Relaxed point defects in TaBe3N3 (P63/mmc)

Each is one defect in a periodic cell, named by the atoms that it adds and removes. Nearby atoms may have rearranged, and its site needn't be the most stable one. Unless it was free, the lattice is the bulk crystal's, which may come from another functional.

One N vacancy (Be72N71Ta24, net moment 1 μB), relaxed in r2SCAN:
167
Lattice="-8.7625 -5.059 0 8.7625 -5.059 0 0 0 14.9479" pbc="T T T"
N -0.019 -5.053 0.003
N 5.859 -5.053 0.003
N 2.92 -4.935 0.074
Be 1.268 -4.091 0.432
Be 4.573 -4.091 0.432
Be 1.526 -9.189 0.537
Be -4.447 -4.13 0.537
Be -1.459 -9.262 0.577
Be -2.91 -6.722 0.572
Be -1.463 -4.203 0.577
Be -0.012 -1.663 0.572
Be 1.292 -7.467 1.614
Be 4.549 -7.467 1.614
Be -4.493 -7.475 1.705
Be -1.382 -7.524 1.713
Be -0.021 -5.192 1.699
Be 5.861 -5.192 1.699
Be -5.842 -5.141 1.706
Be 2.92 -5.049 1.734
Be -1.54 -2.465 1.713
Be 1.571 -2.416 1.705
N 1.447 -4.197 2.22
N 4.394 -4.197 2.22
N -1.535 -9.224 2.286
N 1.54 -9.181 2.265
N -2.945 -6.807 2.286
N -5.842 -6.725 2.35
N -1.386 -4.165 2.286
N -4.462 -4.122 2.265
N 0.023 -1.748 2.286
N -0.045 -6.73 2.352
N -2.877 -1.671 2.352
Ta -0.003 -8.449 3.718
Ta 2.92 -8.37 3.694
Ta -1.516 -5.864 3.729
Ta 7.356 -5.864 3.729
Ta -7.335 -5.847 3.722
Ta -4.349 -5.847 3.722
Ta -2.918 -3.39 3.718
Ta 0.017 -3.362 3.729
Ta 5.823 -3.362 3.729
Ta 1.449 -5.893 3.752
Ta 4.392 -5.893 3.752
Ta 2.92 -3.402 3.767
N -5.842 -6.714 5.107
N -0.019 -6.742 5.119
N -2.902 -1.683 5.119
N -1.533 -9.22 5.17
N 1.531 -9.206 5.164
N -2.932 -6.801 5.171
N 2.92 -6.793 5.183
N -1.389 -4.161 5.17
N -4.453 -4.147 5.164
N 1.407 -4.141 5.197
N 4.434 -4.141 5.197
N 0.01 -1.742 5.171
Be -1.367 -7.524 5.739
Be 1.359 -7.518 5.742
Be 4.481 -7.518 5.742
Be 0.005 -5.163 5.741
Be 5.836 -5.163 5.741
Be -5.842 -5.136 5.724
Be -1.554 -2.465 5.739
Be -4.488 -7.501 5.75
Be 1.566 -2.442 5.75
Be -1.487 -9.25 6.889
Be 1.483 -9.245 6.886
Be -2.921 -6.755 6.89
Be 2.92 -6.753 6.885
Be -4.405 -4.186 6.886
Be -1.435 -4.191 6.889
Be 1.434 -4.181 6.895
Be 4.406 -4.181 6.895
Be -0.001 -1.696 6.89
N -0.001 -10.104 7.461
N -4.382 -7.569 7.472
N -1.466 -7.578 7.466
N 1.458 -7.575 7.468
N 4.382 -7.575 7.468
N -5.842 -5.041 7.459
N -2.92 -5.045 7.461
N 0.001 -5.047 7.469
N 2.92 -5.043 7.476
N 5.84 -5.047 7.469
N -1.456 -2.519 7.466
N 1.461 -2.51 7.472
Be -0.001 -8.393 8.054
Be -7.277 -5.903 8.053
Be -4.407 -5.903 8.053
Be -1.433 -5.907 8.056
Be 1.443 -5.901 8.059
Be 4.398 -5.901 8.059
Be 7.274 -5.907 8.056
Be -2.92 -3.334 8.054
Be 2.92 -3.335 8.061
Be -4.279 -7.636 9.208
Be -1.562 -7.642 9.209
Be 1.563 -7.636 9.207
Be 4.278 -7.636 9.207
Be -5.842 -4.928 9.203
Be 0.003 -4.937 9.211
Be 5.838 -4.937 9.211
Be -1.36 -2.583 9.209
Be 1.357 -2.577 9.208
N -2.925 -8.427 9.825
N -0.004 -8.353 9.756
N 2.92 -8.423 9.823
N -7.24 -5.929 9.753
N -4.445 -5.929 9.753
N -1.392 -5.934 9.759
N 1.4 -5.933 9.763
N 4.441 -5.933 9.763
N 7.233 -5.934 9.759
N 0.004 -3.368 9.825
N -2.917 -3.294 9.756
N 2.92 -3.291 9.76
Ta 1.416 -9.291 11.203
Ta -5.842 -6.734 11.203
Ta -2.918 -6.696 11.205
Ta 0.005 -6.745 11.214
Ta 2.92 -6.7 11.218
Ta 5.836 -6.745 11.214
Ta -4.338 -4.232 11.203
Ta -1.49 -4.238 11.211
Ta 1.504 -4.235 11.215
Ta 4.336 -4.235 11.215
Ta 7.33 -4.238 11.211
Ta -0.003 -1.637 11.205
N -0.023 -8.37 12.635
N -7.244 -5.923 12.646
N -4.44 -5.923 12.646
N -5.842 -3.374 12.584
N 0.015 -3.379 12.597
N 5.826 -3.379 12.597
N -2.899 -3.311 12.635
N -1.391 -5.943 12.651
N 1.426 -5.942 12.684
N 4.415 -5.942 12.684
N 2.92 -3.28 12.673
N -1.531 -0.884 12.651
Be -1.582 -7.651 13.214
Be 1.556 -7.66 13.237
Be -4.29 -7.619 13.189
Be 0.06 -4.979 13.229
Be 5.781 -4.979 13.229
Be -5.842 -4.933 13.205
Be -4.477 -2.601 13.237
Be -1.339 -2.592 13.214
Be 1.368 -2.56 13.189
Be -0.019 -8.409 14.344
Be -7.317 -5.87 14.343
Be -4.367 -5.87 14.343
Be -1.432 -5.908 14.345
Be 7.272 -5.908 14.345
Be -2.903 -3.35 14.344
Be 2.92 -3.267 14.4
Be 1.604 -6.015 14.464
Be 4.237 -6.015 14.464
N -1.487 -7.582 14.945
N 1.363 -7.637 14.906
N -4.368 -7.536 14.935
N -2.899 -5.063 14.938
N 8.74 -5.063 14.938
N -5.842 -5.047 14.932
N -4.284 -2.578 14.906
N -1.435 -2.523 14.945
N 1.447 -2.477 14.935
